Relaxed surfaces of PdTe2 (P-3m1)

Miller indices refer to the conventional cell with roughly a = 4.0 Å, c = 5.1 Å. A slab's termination, or an adsorbate's site, needn't be the most stable one. Unless it was free, the lattice is the bulk crystal's, which may come from another functional.

A (0001) slab with H added as an adsorbate (1 H, 6 Pd and 12 Te atoms), relaxed in r2SCAN with the first 9 atoms held:
19
Lattice="0 7.0567 0 -6.1113 3.5284 0 0 0 22.1617" pbc="T T F"
Te -2.037 1.176 5.844
Te -4.074 4.704 5.844
Te 0 4.704 5.844
Pd 0 0 7.211
Pd -2.037 3.528 7.211
Pd -4.074 7.057 7.211
Te -4.074 2.352 8.547
Te 0 2.352 8.547
Te -2.037 5.881 8.547
Te -2.117 1.222 10.98
Te -4.058 4.659 11.24
Te -6.064 8.241 11.24
Pd -0.062 0.036 12.479
Pd -1.968 3.475 12.517
Pd -3.994 7.023 12.517
H -5.022 2.9 13.654
Te -1.993 5.848 13.86
Te -6.061 5.858 13.86
Te -3.52 2.032 14.201

A (0001) slab with H added as an adsorbate (1 H, 6 Pd and 12 Te atoms), relaxed in r2SCAN with the first 9 atoms held:
19
Lattice="0 7.0567 0 -6.1113 3.5284 0 0 0 22.1617" pbc="T T F"
Te -2.037 1.176 5.844
Te -4.074 4.704 5.844
Te 0 4.704 5.844
Pd 0 0 7.211
Pd -2.037 3.528 7.211
Pd -4.074 7.057 7.211
Te -4.074 2.352 8.547
Te 0 2.352 8.547
Te -2.037 5.881 8.547
Te -4.291 4.829 10.999
Te -2.088 1.234 11.241
Te -0.076 4.72 11.241
Pd -2.191 3.617 12.405
Pd -0.013 0.025 12.543
Pd -4.102 7.055 12.543
Te -4.065 2.372 13.825
Te -2.05 5.863 13.825
Te -5.885 5.75 14.165
H -4.715 5.074 15.183

A (0001) slab (6 Pd and 12 Te atoms), relaxed in r2SCAN with the first 9 atoms held:
18
Lattice="0 7.0567 0 -6.1113 3.5284 0 0 0 22.1617" pbc="T T F"
Te -2.037 1.176 5.844
Te -4.074 4.704 5.844
Te 0 4.704 5.844
Pd 0 0 7.211
Pd -2.037 3.528 7.211
Pd -4.074 7.057 7.211
Te -4.074 2.352 8.547
Te 0 2.352 8.547
Te -2.037 5.881 8.547
Te -2.035 1.175 11.147
Te -4.072 4.704 11.145
Te -6.109 8.231 11.145
Pd -6.11 3.527 12.479
Pd -2.036 3.528 12.48
Pd -4.073 7.056 12.48
Te -4.073 2.351 13.85
Te -6.11 5.879 13.849
Te -2.035 5.88 13.849

A (0001) slab with S added as an adsorbate (6 Pd, 1 S and 12 Te atoms), relaxed in r2SCAN with the first 9 atoms held:
19
Lattice="0 7.0567 0 -6.1113 3.5284 0 0 0 22.1617" pbc="T T F"
Te -2.037 1.176 5.844
Te -4.074 4.704 5.844
Te 0 4.704 5.844
Pd 0 0 7.211
Pd -2.037 3.528 7.211
Pd -4.074 7.057 7.211
Te -4.074 2.352 8.547
Te 0 2.352 8.547
Te -2.037 5.881 8.547
Te -1.853 1.07 10.876
Te -3.949 4.706 11.269
Te -6.05 8.124 11.269
Pd -1.994 3.373 12.486
Pd -6.062 3.5 12.454
Pd -3.918 7.097 12.486
Te -4.044 2.335 13.806
Te -0.176 2.179 14.014
Te -1.975 6.12 14.014
S -1.61 0.929 15.623

A (0001) slab with S added as an adsorbate (6 Pd, 1 S and 12 Te atoms), relaxed in r2SCAN with the first 9 atoms held:
19
Lattice="0 7.0567 0 -6.1113 3.5284 0 0 0 22.1617" pbc="T T F"
Te -2.037 1.176 5.844
Te -4.074 4.704 5.844
Te 0 4.704 5.844
Pd 0 0 7.211
Pd -2.037 3.528 7.211
Pd -4.074 7.057 7.211
Te -4.074 2.352 8.547
Te 0 2.352 8.547
Te -2.037 5.881 8.547
Te -2.037 1.176 10.831
Te -4.074 4.704 11.258
Te 0 4.704 11.258
Pd -0.054 0.031 12.452
Pd -2.037 3.467 12.452
Pd -4.021 7.088 12.452
Te -3.918 2.262 13.915
Te -0.156 2.262 13.915
Te -2.037 6.06 13.915
S -2.037 1.176 15.467

A (0001) slab with S added as an adsorbate (6 Pd, 1 S and 12 Te atoms), relaxed in r2SCAN with the first 9 atoms held:
19
Lattice="0 7.0567 0 -6.1113 3.5284 0 0 0 22.1617" pbc="T T F"
Te -2.037 1.176 5.844
Te -4.074 4.704 5.844
Te 0 4.704 5.844
Pd 0 0 7.211
Pd -2.037 3.528 7.211
Pd -4.074 7.057 7.211
Te -4.074 2.352 8.547
Te 0 2.352 8.547
Te -2.037 5.881 8.547
Te -1.991 1.193 11.103
Te 0 4.649 11.102
Te -4.12 4.722 11.103
Pd -2.071 3.54 12.467
Pd 0 7.01 12.473
Pd -4.041 7.068 12.467
Te 0 2.35 13.825
Te -2.039 5.87 13.824
Te -4.073 9.398 13.824
S 0 2.402 16.076

A (0001) slab (6 Pd and 12 Te atoms), relaxed in HSE06+D4 with the first 9 atoms held:
18
Lattice="0 7.0567 0 -6.1113 3.5284 0 0 0 22.1617" pbc="T T F"
Te -2.037 1.176 5.844
Te -4.074 4.704 5.844
Te 0 4.704 5.844
Pd 0 0 7.211
Pd -2.037 3.528 7.211
Pd -4.074 7.057 7.211
Te -4.074 2.352 8.547
Te 0 2.352 8.547
Te -2.037 5.881 8.547
Te -2.037 1.176 10.874
Te -4.074 4.704 10.874
Te 0 4.704 10.874
Pd 0 0 12.167
Pd -2.037 3.528 12.167
Pd -4.074 7.057 12.167
Te -4.074 2.352 13.487
Te 0 2.352 13.487
Te -2.037 5.881 13.487

A (0001) slab with H added as an adsorbate (1 H, 6 Pd and 12 Te atoms), relaxed in HSE06+D4 with the first 9 atoms held:
19
Lattice="0 7.0567 0 -6.1113 3.5284 0 0 0 22.1617" pbc="T T F"
Te -2.037 1.176 5.844
Te -4.074 4.704 5.844
Te 0 4.704 5.844
Pd 0 0 7.211
Pd -2.037 3.528 7.211
Pd -4.074 7.057 7.211
Te -4.074 2.352 8.547
Te 0 2.352 8.547
Te -2.037 5.881 8.547
Te -4.293 4.831 10.743
Te -2.063 1.216 10.974
Te -0.048 4.707 10.974
Pd -2.149 3.593 12.11
Pd -6.099 3.535 12.247
Pd -4.074 7.043 12.247
Te -4.039 2.367 13.483
Te -2.032 5.843 13.483
Te -5.829 5.717 13.842
H -4.657 5.041 14.849

A (0001) slab with H added as an adsorbate (1 H, 6 Pd and 12 Te atoms), relaxed in HSE06+D4 with the first 9 atoms held:
19
Lattice="0 7.0567 0 -6.1113 3.5284 0 0 0 22.1617" pbc="T T F"
Te -2.037 1.176 5.844
Te -4.074 4.704 5.844
Te 0 4.704 5.844
Pd 0 0 7.211
Pd -2.037 3.528 7.211
Pd -4.074 7.057 7.211
Te -4.074 2.352 8.547
Te 0 2.352 8.547
Te -2.037 5.881 8.547
Te -2.156 1.245 10.741
Te -4.073 4.672 10.974
Te -6.082 8.249 10.974
Pd -0.079 0.046 12.17
Pd -1.989 3.482 12.223
Pd -4.01 7.038 12.223
H -5.005 2.889 13.381
Te -6.076 5.864 13.513
Te -2.005 5.858 13.513
Te -3.524 2.035 13.882

A (0001) slab with S added as an adsorbate (6 Pd, 1 S and 12 Te atoms), relaxed in HSE06+D4 with the first 9 atoms held:
19
Lattice="0 7.0567 0 -6.1113 3.5284 0 0 0 22.1617" pbc="T T F"
Te -2.037 1.176 5.844
Te -4.074 4.704 5.844
Te 0 4.704 5.844
Pd 0 0 7.211
Pd -2.037 3.528 7.211
Pd -4.074 7.057 7.211
Te -4.074 2.352 8.547
Te 0 2.352 8.547
Te -2.037 5.881 8.547
Te -1.809 1.045 10.655
Te -3.933 4.684 11.032
Te -6.023 8.121 11.032
Pd -1.978 3.374 12.222
Pd -6.043 3.489 12.213
Pd -3.911 7.083 12.222
Te -4.013 2.317 13.508
Te -0.175 2.171 13.713
Te -1.968 6.123 13.713
S -1.601 0.924 15.286

A (0001) slab with O added as an adsorbate (1 O, 6 Pd and 12 Te atoms), relaxed in RPBE with the first 9 atoms held:
19
Lattice="0 7.0567 0 -6.1113 3.5284 0 0 0 22.2109" pbc="T T F"
Te -2.037 1.176 5.728
Te -4.074 4.704 5.728
Te 0 4.704 5.728
Pd 0 0 7.13
Pd -2.037 3.528 7.13
Pd -4.074 7.057 7.13
Te -4.074 2.352 8.503
Te 0 2.352 8.503
Te -2.037 5.881 8.503
Te -1.888 1.09 10.924
Te -3.952 4.754 11.368
Te -6.093 8.103 11.368
Pd -6.094 3.518 12.531
Pd -2.034 3.377 12.63
Pd -3.942 7.13 12.63
Te -4.106 2.37 13.978
Te -0.289 2.103 14.175
Te -1.965 6.255 14.175
O -1.56 0.901 15.288

A (0001) slab with O added as an adsorbate (1 O, 6 Pd and 12 Te atoms), relaxed in RPBE with the first 9 atoms held:
19
Lattice="0 7.0567 0 -6.1113 3.5284 0 0 0 22.2109" pbc="T T F"
Te -2.037 1.176 5.728
Te -4.074 4.704 5.728
Te 0 4.704 5.728
Pd 0 0 7.13
Pd -2.037 3.528 7.13
Pd -4.074 7.057 7.13
Te -4.074 2.352 8.503
Te 0 2.352 8.503
Te -2.037 5.881 8.503
Te -0.197 4.818 11.002
Te -4.097 4.771 11.269
Te -2.106 8.219 11.269
Pd -4.223 7.142 12.478
Pd -2.052 3.562 12.562
Pd -0.037 7.053 12.562
Te -0.015 2.417 13.922
Te -4.138 9.39 13.922
Te -1.613 5.635 14.266
O -0.186 4.812 15.263

A (0001) slab with O2H added as an adsorbate (1 H, 2 O, 6 Pd and 12 Te atoms), relaxed in RPBE with the first 9 atoms held:
21
Lattice="0 7.0567 0 -6.1113 3.5284 0 0 0 22.2109" pbc="T T F"
Te -2.037 1.176 5.728
Te -4.074 4.704 5.728
Te 0 4.704 5.728
Pd 0 0 7.13
Pd -2.037 3.528 7.13
Pd -4.074 7.057 7.13
Te -4.074 2.352 8.503
Te 0 2.352 8.503
Te -2.037 5.881 8.503
Te -2.021 8.028 11.08
Te -4.022 4.638 11.258
Te -0.005 4.639 11.29
Pd -2.025 3.393 12.534
Pd -4.039 7.015 12.614
Pd -6.102 10.554 12.6
Te -4.049 2.339 13.962
Te -6.109 5.86 13.963
Te -2.012 5.958 14.096
O -2.324 7.281 15.755
H -0.799 0.529 16.862
O -1.481 6.884 16.885
